Relaxed structures from a DFT study of these cases:
- 1,2-ethanedithiol adsorbed on amorphous Al2O3 with 7.2 OH per nm²
- the reaction OH* + ethanedithiol → C2H5S2* + H2O (ethanedithiol = 1,2-ethanedithiol) on amorphous Al2O3 with 7.2 OH per nm²
- the reaction ethanedithiol → C2H5S2* + H* (by S-H scission; ethanedithiol = 1,2-ethanedithiol) on amorphous Al2O3 with 7.2 OH per nm²

They can include metastable forms and reference structures, such as a clean host or a free molecule. Learned potentials proposed many of the starting structures, and made any amorphous part.

A slab (Al36C2H20O61S2), relaxed in r2SCAN+rVV10 with the first 52 atoms held:
121
Lattice="10.3634 0 0 -0.0736 10.699 0 0 0 30" pbc="T T F"
H 0.559 4.656 6
H 9.607 0.713 6.198
H 5.632 10.403 6.731
O 0.467 5.129 6.828
O 9.748 10.666 6.761
H 9.216 6.821 7.071
O 5.081 10.394 7.52
H 5.85 3.325 7.611
H 1.074 0.032 7.696
O 8.667 6.339 7.703
O 9.895 2.857 7.856
O 7.309 9.059 7.923
O 7.394 1.112 8.008
O 5.21 2.731 8.013
O 2.407 3.369 8.13
Al 9.449 4.684 8.081
Al 1.776 5.05 8.104
O 2.843 6.349 8.106
Al 8.641 10.293 8.097
O 1.708 0.529 8.281
Al 1.059 2.227 8.485
Al 5.694 1.061 8.626
O 7.882 4.029 8.639
O 9.609 8.793 8.656
Al 8.473 2.212 8.85
Al 5.698 9.097 8.78
Al 8.071 7.672 8.858
O 3.776 9.044 9.201
Al 3.864 3.176 9.336
O 0.419 4.942 9.326
O 9.387 0.712 9.424
Al 3.141 7.388 9.432
O 4.031 1.361 9.509
O 6.329 7.542 9.528
Al 2.936 10.63 9.5
O 5.972 10.427 9.972
Al 6.879 4.149 10.114
O 0.801 2.328 10.245
O 5.134 4.168 10.174
Al 10.305 8.272 10.16
O 1.593 7.613 10.329
O 9.011 7.104 10.36
O 7.605 2.534 10.503
O 2.728 4.054 10.619
Al 0.226 0.58 10.739
O 4.096 6.629 10.674
Al 0.954 4.024 10.782
O 1.936 10.629 10.955
O 7.274 5.504 11.122
Al 5.875 6.843 11.183
O 9.971 9.604 11.252
Al 4.009 4.947 11.604
Al 5.893 10.126 11.645
Al 8.885 5.94 11.721
O 10.043 4.543 11.952
Al 8.03 1.817 12.086
Al 1.991 7.261 12.077
O 9.754 1.326 12.207
O 6.373 8.453 12.199
O 4.394 10.535 12.509
O 6.893 0.564 12.577
O 2.475 5.643 12.565
O 5.234 5.971 12.612
O 0.267 7.417 12.656
Al 2.558 10.388 12.684
O 4.524 3.557 12.758
Al 10.095 9.12 12.896
O 2.745 8.526 13.051
O 7.686 3.122 13.204
O 2.311 1.423 13.326
O 8.598 5.925 13.543
O 0.888 10.214 13.528
Al 0.407 1.194 13.7
Al 3.504 2.583 13.826
Al 6.034 3.33 13.764
Al 9.602 4.354 13.812
Al 7.07 8.496 13.88
O 8.818 8.623 13.96
Al 5.35 0.227 14.054
Al 2.26 5.344 14.306
Al 5.151 6.132 14.313
O 0.274 2.9 14.356
Al 9.961 7.012 14.433
O 5.086 1.91 14.494
O 0.538 5.479 14.525
H 1.229 3.253 14.638
O 2.605 3.718 14.791
O 6.484 7.155 14.829
O 6.632 9.996 14.802
O 9.402 0.893 14.904
O 6.04 4.696 14.886
O 3.506 6.545 14.867
Al 2.861 8.309 14.916
O 3.898 9.966 14.914
O 1.011 8.013 15.151
Al 7.612 5.631 15.31
O 8.665 4.131 15.409
Al 8.058 10.643 15.669
Al 9.225 2.493 15.83
H 3.902 10.007 15.888
O 8.932 6.791 15.953
H 0.934 8.16 16.103
H 8.658 7.658 16.323
O 7.704 1.553 16.444
O 2.991 8.547 16.695
O 8.489 9.419 16.833
H 7.193 1.768 17.226
O 10.248 2.433 17.241
H 0.728 2.887 17.243
H 3.325 7.817 17.216
H 9.146 9.67 17.486
S 6.497 5.654 17.594
H 6.581 4.332 17.878
H 9.364 5.074 17.974
H 8.056 7.13 18.564
H 9.231 2.855 18.672
C 8.881 5.173 18.947
C 7.711 6.137 18.858
S 8.353 3.511 19.497
H 9.602 5.566 19.666
H 7.186 6.224 19.81

A slab (Al36C2H20O61S2), relaxed in r2SCAN+rVV10 with the first 52 atoms held:
121
Lattice="10.3634 0 0 -0.0736 10.699 0 0 0 30" pbc="T T F"
H 0.559 4.656 6
H 9.607 0.713 6.198
H 5.632 10.403 6.731
O 0.467 5.129 6.828
O 9.748 10.666 6.761
H 9.216 6.821 7.071
O 5.081 10.394 7.52
H 5.85 3.325 7.611
H 1.074 0.032 7.696
O 8.667 6.339 7.703
O 9.895 2.857 7.856
O 7.309 9.059 7.923
O 7.394 1.112 8.008
O 5.21 2.731 8.013
O 2.407 3.369 8.13
Al 9.449 4.684 8.081
Al 1.776 5.05 8.104
O 2.843 6.349 8.106
Al 8.641 10.293 8.097
O 1.708 0.529 8.281
Al 1.059 2.227 8.485
Al 5.694 1.061 8.626
O 7.882 4.029 8.639
O 9.609 8.793 8.656
Al 8.473 2.212 8.85
Al 5.698 9.097 8.78
Al 8.071 7.672 8.858
O 3.776 9.044 9.201
Al 3.864 3.176 9.336
O 0.419 4.942 9.326
O 9.387 0.712 9.424
Al 3.141 7.388 9.432
O 4.031 1.361 9.509
O 6.329 7.542 9.528
Al 2.936 10.63 9.5
O 5.972 10.427 9.972
Al 6.879 4.149 10.114
O 0.801 2.328 10.245
O 5.134 4.168 10.174
Al 10.305 8.272 10.16
O 1.593 7.613 10.329
O 9.011 7.104 10.36
O 7.605 2.534 10.503
O 2.728 4.054 10.619
Al 0.226 0.58 10.739
O 4.096 6.629 10.674
Al 0.954 4.024 10.782
O 1.936 10.629 10.955
O 7.274 5.504 11.122
Al 5.875 6.843 11.183
O 9.971 9.604 11.252
Al 4.009 4.947 11.604
Al 5.884 10.122 11.641
Al 8.893 5.931 11.705
O 10.067 4.555 11.961
Al 8.005 1.812 12.09
Al 1.992 7.275 12.08
O 9.725 1.312 12.211
O 6.364 8.448 12.19
O 4.38 10.542 12.489
O 6.885 0.544 12.582
O 2.463 5.639 12.554
O 5.236 5.967 12.614
O 0.285 7.437 12.68
Al 2.544 10.391 12.707
O 4.483 3.605 12.804
Al 10.095 9.138 12.899
O 2.759 8.517 13.071
O 7.6 3.11 13.183
O 2.272 1.453 13.275
O 8.628 5.942 13.511
O 0.88 10.236 13.534
Al 0.365 1.222 13.73
Al 3.487 2.546 13.769
Al 6.004 3.34 13.804
Al 9.699 4.363 13.832
Al 7.065 8.515 13.867
Al 5.311 0.222 14.048
O 8.814 8.623 13.955
Al 2.252 5.378 14.283
Al 5.136 6.143 14.316
O 0.196 2.89 14.378
O 5.037 1.913 14.48
Al 9.966 7.065 14.477
O 0.559 5.531 14.564
H 1.593 3.322 14.824
O 2.561 3.693 14.803
O 6.489 7.149 14.792
O 6.57 9.976 14.789
O 6.031 4.721 14.929
O 3.49 6.516 14.86
Al 2.871 8.339 14.947
O 3.751 10.073 14.866
O 9.415 0.841 14.983
Al 7.643 5.653 15.09
O 1.01 8.06 15.209
O 8.633 4.183 15.346
Al 7.98 10.664 15.681
Al 9.167 2.528 15.753
H 3.669 10.369 15.794
O 8.848 6.777 15.945
H 0.796 8.549 16.019
O 7.548 1.62 16.241
H 8.546 7.625 16.339
O 3.251 8.446 16.674
H 3.627 2.28 16.804
O 8.382 9.429 16.833
H 6.882 1.879 16.884
H 3.204 7.615 17.148
S 1.224 10.661 17.24
O 10.014 2.591 17.285
H 9.17 9.611 17.359
H 0.614 1.129 17.487
S 4.389 1.435 17.512
H 10.248 3.465 17.6
H 2.875 9.736 18.595
C 2.269 10.633 18.721
C 3.227 1.158 18.891
H 2.639 2.067 19.017
H 1.641 10.521 19.608
H 3.846 1.038 19.783

A slab (Al36C2H20O61S2), relaxed in r2SCAN+rVV10 with the first 52 atoms held:
121
Lattice="10.3634 0 0 -0.0736 10.699 0 0 0 30" pbc="T T F"
H 0.559 4.656 6
H 9.607 0.713 6.198
H 5.632 10.403 6.731
O 0.467 5.129 6.828
O 9.748 10.666 6.761
H 9.216 6.821 7.071
O 5.081 10.394 7.52
H 5.85 3.325 7.611
H 1.074 0.032 7.696
O 8.667 6.339 7.703
O 9.895 2.857 7.856
O 7.309 9.059 7.923
O 7.394 1.112 8.008
O 5.21 2.731 8.013
O 2.407 3.369 8.13
Al 9.449 4.684 8.081
Al 1.776 5.05 8.104
O 2.843 6.349 8.106
Al 8.641 10.293 8.097
O 1.708 0.529 8.281
Al 1.059 2.227 8.485
Al 5.694 1.061 8.626
O 7.882 4.029 8.639
O 9.609 8.793 8.656
Al 8.473 2.212 8.85
Al 5.698 9.097 8.78
Al 8.071 7.672 8.858
O 3.776 9.044 9.201
Al 3.864 3.176 9.336
O 0.419 4.942 9.326
O 9.387 0.712 9.424
Al 3.141 7.388 9.432
O 4.031 1.361 9.509
O 6.329 7.542 9.528
Al 2.936 10.63 9.5
O 5.972 10.427 9.972
Al 6.879 4.149 10.114
O 0.801 2.328 10.245
O 5.134 4.168 10.174
Al 10.305 8.272 10.16
O 1.593 7.613 10.329
O 9.011 7.104 10.36
O 7.605 2.534 10.503
O 2.728 4.054 10.619
Al 0.226 0.58 10.739
O 4.096 6.629 10.674
Al 0.954 4.024 10.782
O 1.936 10.629 10.955
O 7.274 5.504 11.122
Al 5.875 6.843 11.183
O 9.971 9.604 11.252
Al 4.009 4.947 11.604
Al 5.894 10.123 11.643
Al 8.89 5.934 11.698
O 10.052 4.547 11.951
Al 8.017 1.814 12.084
Al 1.991 7.266 12.086
O 9.743 1.323 12.219
O 6.368 8.444 12.188
O 4.39 10.53 12.496
O 6.907 0.545 12.568
O 2.47 5.641 12.567
O 5.236 5.965 12.616
O 0.273 7.427 12.675
Al 2.552 10.389 12.704
O 4.513 3.567 12.759
Al 10.088 9.126 12.896
O 2.741 8.524 13.071
O 7.64 3.119 13.182
O 2.295 1.431 13.316
O 8.612 5.932 13.507
O 0.872 10.221 13.542
Al 0.39 1.199 13.72
Al 3.487 2.587 13.81
Al 6.013 3.333 13.772
Al 9.661 4.363 13.805
Al 7.055 8.507 13.868
O 8.805 8.624 13.955
Al 5.306 0.222 14.055
O 0.288 2.914 14.332
Al 2.265 5.344 14.311
Al 5.126 6.132 14.319
O 5.068 1.912 14.48
O 0.544 5.505 14.539
Al 9.964 7.042 14.465
H 1.213 3.241 14.663
O 2.637 3.729 14.81
O 6.482 7.143 14.799
O 6.585 9.985 14.779
O 6.045 4.71 14.912
O 3.492 6.548 14.868
Al 2.86 8.328 14.949
O 3.78 10.037 14.889
O 9.409 0.92 14.979
Al 7.636 5.644 15.091
O 0.993 8.043 15.197
O 8.638 4.147 15.339
Al 8.018 10.633 15.665
H 3.718 10.333 15.819
Al 9.108 2.518 15.864
O 8.852 6.751 15.938
H 0.862 8.259 16.129
H 8.572 7.608 16.337
O 7.573 1.549 16.36
H 3.317 2.44 16.666
O 3.084 8.485 16.708
O 8.448 9.374 16.768
H 6.841 1.776 16.938
H 1.145 0.562 17.028
H 3.219 7.676 17.201
O 10.094 2.637 17.285
S 3.92 1.497 17.417
H 10.322 3.531 17.543
H 8.981 9.614 17.544
H 1.937 9.93 17.821
C 1.534 0.199 17.981
C 2.526 1.188 18.563
H 9.922 1.129 18.831
H 2.052 2.143 18.783
S 0.049 10.631 19.101
H 2.968 0.802 19.481

A slab (Al36C2H20O61S2), relaxed in r2SCAN+rVV10 with the first 52 atoms held:
121
Lattice="10.3634 0 0 -0.0736 10.699 0 0 0 30" pbc="T T F"
H 0.559 4.656 6
H 9.607 0.713 6.198
H 5.632 10.403 6.731
O 0.467 5.129 6.828
O 9.748 10.666 6.761
H 9.216 6.821 7.071
O 5.081 10.394 7.52
H 5.85 3.325 7.611
H 1.074 0.032 7.696
O 8.667 6.339 7.703
O 9.895 2.857 7.856
O 7.309 9.059 7.923
O 7.394 1.112 8.008
O 5.21 2.731 8.013
O 2.407 3.369 8.13
Al 9.449 4.684 8.081
Al 1.776 5.05 8.104
O 2.843 6.349 8.106
Al 8.641 10.293 8.097
O 1.708 0.529 8.281
Al 1.059 2.227 8.485
Al 5.694 1.061 8.626
O 7.882 4.029 8.639
O 9.609 8.793 8.656
Al 8.473 2.212 8.85
Al 5.698 9.097 8.78
Al 8.071 7.672 8.858
O 3.776 9.044 9.201
Al 3.864 3.176 9.336
O 0.419 4.942 9.326
O 9.387 0.712 9.424
Al 3.141 7.388 9.432
O 4.031 1.361 9.509
O 6.329 7.542 9.528
Al 2.936 10.63 9.5
O 5.972 10.427 9.972
Al 6.879 4.149 10.114
O 0.801 2.328 10.245
O 5.134 4.168 10.174
Al 10.305 8.272 10.16
O 1.593 7.613 10.329
O 9.011 7.104 10.36
O 7.605 2.534 10.503
O 2.728 4.054 10.619
Al 0.226 0.58 10.739
O 4.096 6.629 10.674
Al 0.954 4.024 10.782
O 1.936 10.629 10.955
O 7.274 5.504 11.122
Al 5.875 6.843 11.183
O 9.971 9.604 11.252
Al 4.009 4.947 11.604
Al 5.891 10.118 11.643
Al 8.887 5.94 11.719
O 10.049 4.544 11.955
Al 8.024 1.813 12.082
Al 1.991 7.264 12.08
O 9.752 1.329 12.212
O 6.375 8.445 12.2
O 4.393 10.535 12.504
O 6.892 0.556 12.575
O 2.48 5.647 12.569
O 5.232 5.974 12.615
O 4.516 3.558 12.75
O 0.266 7.416 12.654
Al 2.558 10.395 12.684
Al 10.099 9.12 12.898
O 2.74 8.531 13.059
O 7.659 3.118 13.181
O 2.312 1.429 13.328
O 8.603 5.928 13.537
O 0.885 10.223 13.53
Al 0.408 1.204 13.709
Al 3.503 2.588 13.827
Al 6.023 3.336 13.751
Al 9.633 4.354 13.812
Al 7.069 8.488 13.883
Al 5.36 0.233 14.044
O 8.819 8.625 13.964
Al 2.269 5.348 14.31
Al 5.141 6.14 14.316
O 0.297 2.907 14.368
Al 9.958 7.017 14.44
O 5.083 1.914 14.489
O 0.548 5.49 14.529
H 1.234 3.252 14.661
O 2.642 3.736 14.81
O 6.485 7.146 14.841
O 6.634 9.987 14.787
O 9.414 0.911 14.928
O 6.031 4.701 14.881
O 3.499 6.56 14.882
Al 2.854 8.329 14.928
O 3.906 9.974 14.911
O 0.994 8.031 15.151
Al 7.615 5.623 15.256
O 8.647 4.117 15.352
Al 8.061 10.633 15.657
Al 9.148 2.489 15.867
O 8.922 6.767 15.947
H 3.927 10.037 15.882
H 0.82 8.365 16.039
O 7.623 1.52 16.408
H 8.646 7.615 16.354
O 3.005 8.611 16.692
O 8.52 9.401 16.797
H 5.733 3.484 17.003
H 7.248 1.629 17.301
H 2.987 7.86 17.283
O 9.971 2.58 17.39
H 0.36 3.167 17.469
H 8.959 9.662 17.607
H 4.765 4.784 17.678
C 5.649 4.164 17.85
H 8.048 4.466 17.83
S 7.028 5.351 17.798
H 4.569 2.883 19.178
C 5.515 3.43 19.171
S 6.763 2.135 19.452
H 7.854 2.921 19.47
H 5.512 4.116 20.017

A slab (Al36C2H20O61S2), relaxed in r2SCAN+rVV10 with the first 52 atoms held:
121
Lattice="10.3634 0 0 -0.0736 10.699 0 0 0 30" pbc="T T F"
H 0.559 4.656 6
H 9.607 0.713 6.198
H 5.632 10.403 6.731
O 0.467 5.129 6.828
O 9.748 10.666 6.761
H 9.216 6.821 7.071
O 5.081 10.394 7.52
H 5.85 3.325 7.611
H 1.074 0.032 7.696
O 8.667 6.339 7.703
O 9.895 2.857 7.856
O 7.309 9.059 7.923
O 7.394 1.112 8.008
O 5.21 2.731 8.013
O 2.407 3.369 8.13
Al 9.449 4.684 8.081
Al 1.776 5.05 8.104
O 2.843 6.349 8.106
Al 8.641 10.293 8.097
O 1.708 0.529 8.281
Al 1.059 2.227 8.485
Al 5.694 1.061 8.626
O 7.882 4.029 8.639
O 9.609 8.793 8.656
Al 8.473 2.212 8.85
Al 5.698 9.097 8.78
Al 8.071 7.672 8.858
O 3.776 9.044 9.201
Al 3.864 3.176 9.336
O 0.419 4.942 9.326
O 9.387 0.712 9.424
Al 3.141 7.388 9.432
O 4.031 1.361 9.509
O 6.329 7.542 9.528
Al 2.936 10.63 9.5
O 5.972 10.427 9.972
Al 6.879 4.149 10.114
O 0.801 2.328 10.245
O 5.134 4.168 10.174
Al 10.305 8.272 10.16
O 1.593 7.613 10.329
O 9.011 7.104 10.36
O 7.605 2.534 10.503
O 2.728 4.054 10.619
Al 0.226 0.58 10.739
O 4.096 6.629 10.674
Al 0.954 4.024 10.782
O 1.936 10.629 10.955
O 7.274 5.504 11.122
Al 5.875 6.843 11.183
O 9.971 9.604 11.252
Al 4.009 4.947 11.604
Al 5.908 10.119 11.638
Al 8.885 5.931 11.696
O 10.056 4.557 11.956
Al 8.013 1.818 12.09
Al 1.989 7.265 12.08
O 9.739 1.325 12.215
O 6.378 8.44 12.181
O 4.402 10.528 12.465
O 6.909 0.54 12.584
O 2.462 5.641 12.562
O 5.235 5.971 12.617
O 0.283 7.454 12.7
Al 2.567 10.402 12.736
O 4.505 3.579 12.766
Al 10.083 9.151 12.899
O 2.756 8.512 13.059
O 7.608 3.119 13.179
O 2.276 1.465 13.279
O 8.618 5.952 13.504
O 0.874 10.231 13.555
Al 0.388 1.217 13.721
Al 3.462 2.609 13.807
Al 5.995 3.335 13.787
Al 9.68 4.383 13.815
Al 7.049 8.505 13.86
Al 5.292 0.25 14.026
O 8.8 8.653 13.967
O 0.29 2.929 14.334
Al 2.263 5.349 14.307
Al 5.122 6.131 14.319
O 5.03 1.92 14.489
Al 9.971 7.065 14.467
O 0.548 5.53 14.55
H 1.213 3.249 14.679
O 2.63 3.744 14.819
O 6.481 7.144 14.796
O 6.523 9.965 14.778
O 3.603 10.163 14.761
O 9.363 0.945 14.931
O 6.038 4.716 14.921
O 3.488 6.551 14.861
Al 2.871 8.336 14.912
Al 7.633 5.65 15.078
O 1.024 8.056 15.24
O 8.632 4.163 15.323
H 3.236 10.637 15.532
Al 7.978 10.658 15.615
Al 9.048 2.518 15.859
O 8.852 6.767 15.936
H 0.85 8.29 16.16
O 7.503 1.558 16.289
H 8.556 7.616 16.331
O 3.316 8.517 16.633
O 8.433 9.439 16.768
H 6.804 1.632 16.957
H 3.74 2.297 17.001
H 3.397 7.701 17.13
S 1.558 0.337 17.152
O 9.989 2.669 17.301
H 2.29 9.952 17.342
H 9.073 9.709 17.433
H 4.473 10.39 17.434
H 10.154 3.581 17.546
C 3.714 1.905 18.019
S 5.026 0.659 18.249
C 2.319 1.433 18.388
H 1.63 2.277 18.414
H 4.011 2.713 18.694
H 2.31 0.937 19.358

A slab (Al36C2H20O61S2), relaxed in r2SCAN+rVV10 with the first 52 atoms held:
121
Lattice="10.3634 0 0 -0.0736 10.699 0 0 0 30" pbc="T T F"
H 0.559 4.656 6
H 9.607 0.713 6.198
H 5.632 10.403 6.731
O 0.467 5.129 6.828
O 9.748 10.666 6.761
H 9.216 6.821 7.071
O 5.081 10.394 7.52
H 5.85 3.325 7.611
H 1.074 0.032 7.696
O 8.667 6.339 7.703
O 9.895 2.857 7.856
O 7.309 9.059 7.923
O 7.394 1.112 8.008
O 5.21 2.731 8.013
O 2.407 3.369 8.13
Al 9.449 4.684 8.081
Al 1.776 5.05 8.104
O 2.843 6.349 8.106
Al 8.641 10.293 8.097
O 1.708 0.529 8.281
Al 1.059 2.227 8.485
Al 5.694 1.061 8.626
O 7.882 4.029 8.639
O 9.609 8.793 8.656
Al 8.473 2.212 8.85
Al 5.698 9.097 8.78
Al 8.071 7.672 8.858
O 3.776 9.044 9.201
Al 3.864 3.176 9.336
O 0.419 4.942 9.326
O 9.387 0.712 9.424
Al 3.141 7.388 9.432
O 4.031 1.361 9.509
O 6.329 7.542 9.528
Al 2.936 10.63 9.5
O 5.972 10.427 9.972
Al 6.879 4.149 10.114
O 0.801 2.328 10.245
O 5.134 4.168 10.174
Al 10.305 8.272 10.16
O 1.593 7.613 10.329
O 9.011 7.104 10.36
O 7.605 2.534 10.503
O 2.728 4.054 10.619
Al 0.226 0.58 10.739
O 4.096 6.629 10.674
Al 0.954 4.024 10.782
O 1.936 10.629 10.955
O 7.274 5.504 11.122
Al 5.875 6.843 11.183
O 9.971 9.604 11.252
Al 4.009 4.947 11.604
Al 5.894 10.127 11.644
Al 8.888 5.939 11.717
O 10.044 4.543 11.954
Al 8.032 1.82 12.084
Al 1.99 7.263 12.08
O 9.755 1.328 12.212
O 6.372 8.447 12.189
O 4.393 10.534 12.505
O 6.893 0.57 12.572
O 2.478 5.645 12.568
O 5.236 5.965 12.613
O 0.261 7.414 12.653
Al 2.557 10.393 12.687
O 4.526 3.557 12.754
Al 10.099 9.12 12.897
O 2.741 8.526 13.061
O 7.681 3.131 13.193
O 2.311 1.429 13.328
O 8.591 5.926 13.539
O 0.888 10.221 13.527
Al 0.408 1.202 13.713
Al 3.503 2.589 13.828
Al 6.033 3.333 13.757
Al 9.602 4.348 13.818
Al 7.063 8.485 13.866
Al 5.346 0.228 14.05
O 8.812 8.632 13.959
Al 2.258 5.34 14.308
Al 5.13 6.13 14.311
O 0.275 2.912 14.358
Al 9.96 7.014 14.438
O 5.088 1.914 14.493
O 0.537 5.484 14.523
H 1.205 3.254 14.662
O 2.639 3.733 14.807
O 6.474 7.144 14.817
O 6.619 9.974 14.771
O 9.425 0.898 14.925
O 6.025 4.695 14.909
O 3.492 6.552 14.878
Al 2.851 8.325 14.933
O 3.883 9.988 14.913
O 0.989 8.034 15.152
Al 7.615 5.644 15.265
O 8.627 4.13 15.398
Al 8.063 10.616 15.623
Al 9.145 2.482 15.869
O 8.923 6.776 15.939
H 3.885 10.077 15.882
H 0.771 8.441 16
H 8.665 7.632 16.348
O 7.617 1.498 16.351
O 3.039 8.597 16.688
H 5.431 3.675 16.783
O 8.55 9.386 16.758
H 6.826 1.751 16.857
O 10.044 2.485 17.34
H 2.86 7.885 17.3
H 0.4 3.105 17.456
H 5.229 5.972 17.463
H 8.859 9.67 17.62
S 6.517 6.283 17.699
S 5.339 3.006 17.954
H 7.713 3.497 18.062
C 6.854 3.676 18.71
C 6.771 5.14 19.09
H 7.721 5.455 19.528
H 7.005 3.077 19.611
H 5.982 5.328 19.818

A slab (Al36C2H18O60S2), relaxed in r2SCAN+rVV10 with the first 52 atoms held:
118
Lattice="10.3634 0 0 -0.0736 10.699 0 0 0 30" pbc="T T F"
H 0.559 4.656 6
H 9.607 0.713 6.198
H 5.632 10.403 6.731
O 0.467 5.129 6.828
O 9.748 10.666 6.761
H 9.216 6.821 7.071
O 5.081 10.394 7.52
H 5.85 3.325 7.611
H 1.074 0.032 7.696
O 8.667 6.339 7.703
O 9.895 2.857 7.856
O 7.309 9.059 7.923
O 7.394 1.112 8.008
O 5.21 2.731 8.013
O 2.407 3.369 8.13
Al 9.449 4.684 8.081
Al 1.776 5.05 8.104
O 2.843 6.349 8.106
Al 8.641 10.293 8.097
O 1.708 0.529 8.281
Al 1.059 2.227 8.485
Al 5.694 1.061 8.626
O 7.882 4.029 8.639
O 9.609 8.793 8.656
Al 8.473 2.212 8.85
Al 5.698 9.097 8.78
Al 8.071 7.672 8.858
O 3.776 9.044 9.201
Al 3.864 3.176 9.336
O 0.419 4.942 9.326
O 9.387 0.712 9.424
Al 3.141 7.388 9.432
O 4.031 1.361 9.509
O 6.329 7.542 9.528
Al 2.936 10.63 9.5
O 5.972 10.427 9.972
Al 6.879 4.149 10.114
O 0.801 2.328 10.245
O 5.134 4.168 10.174
Al 10.305 8.272 10.16
O 1.593 7.613 10.329
O 9.011 7.104 10.36
O 7.605 2.534 10.503
O 2.728 4.054 10.619
Al 0.226 0.58 10.739
O 4.096 6.629 10.674
Al 0.954 4.024 10.782
O 1.936 10.629 10.955
O 7.274 5.504 11.122
Al 5.875 6.843 11.183
O 9.971 9.604 11.252
Al 4.009 4.947 11.604
Al 5.903 10.115 11.644
Al 8.88 5.942 11.715
O 10.052 4.554 11.952
Al 8.025 1.812 12.081
Al 1.993 7.271 12.082
O 9.754 1.324 12.225
O 6.379 8.431 12.186
O 4.399 10.529 12.498
O 6.916 0.54 12.571
O 2.474 5.651 12.567
O 5.237 5.972 12.621
O 0.272 7.446 12.671
Al 2.561 10.393 12.684
O 4.521 3.564 12.761
Al 10.093 9.146 12.899
O 2.75 8.532 13.055
O 7.647 3.106 13.184
O 2.315 1.432 13.316
O 8.618 5.96 13.528
O 0.893 10.229 13.531
Al 0.429 1.213 13.716
Al 3.5 2.592 13.827
Al 6.023 3.328 13.771
Al 9.662 4.382 13.801
Al 7.061 8.458 13.865
Al 5.331 0.219 14.049
O 8.807 8.689 13.978
Al 2.278 5.353 14.311
Al 5.153 6.116 14.328
O 0.296 2.919 14.357
Al 9.978 7.041 14.433
O 5.071 1.904 14.489
O 0.558 5.509 14.536
H 1.239 3.26 14.668
O 2.626 3.735 14.795
O 6.59 9.943 14.758
O 6.042 4.686 14.917
O 3.514 6.557 14.874
O 6.496 7.128 14.85
Al 2.864 8.322 14.923
O 3.858 9.997 14.909
O 9.468 0.901 14.987
O 1.013 8.043 15.163
O 8.665 4.139 15.314
Al 7.629 5.63 15.294
Al 8.056 10.584 15.563
Al 9.085 2.501 15.825
O 8.937 6.818 15.928
H 3.856 10.053 15.882
H 0.92 8.22 16.108
O 7.513 1.511 16.17
H 8.655 7.671 16.327
O 3.011 8.562 16.697
H 6.788 1.701 16.765
O 8.445 9.421 16.799
H 10.193 5.006 17.003
H 3.33 7.834 17.23
H 8.925 9.712 17.575
H 7.162 3.864 17.712
S 7.188 5.207 17.802
S 9.883 2.771 17.901
C 10.001 4.597 17.991
H 0.504 4.812 18.623
C 8.812 5.292 18.644
H 9.011 6.364 18.713
H 8.641 4.909 19.651
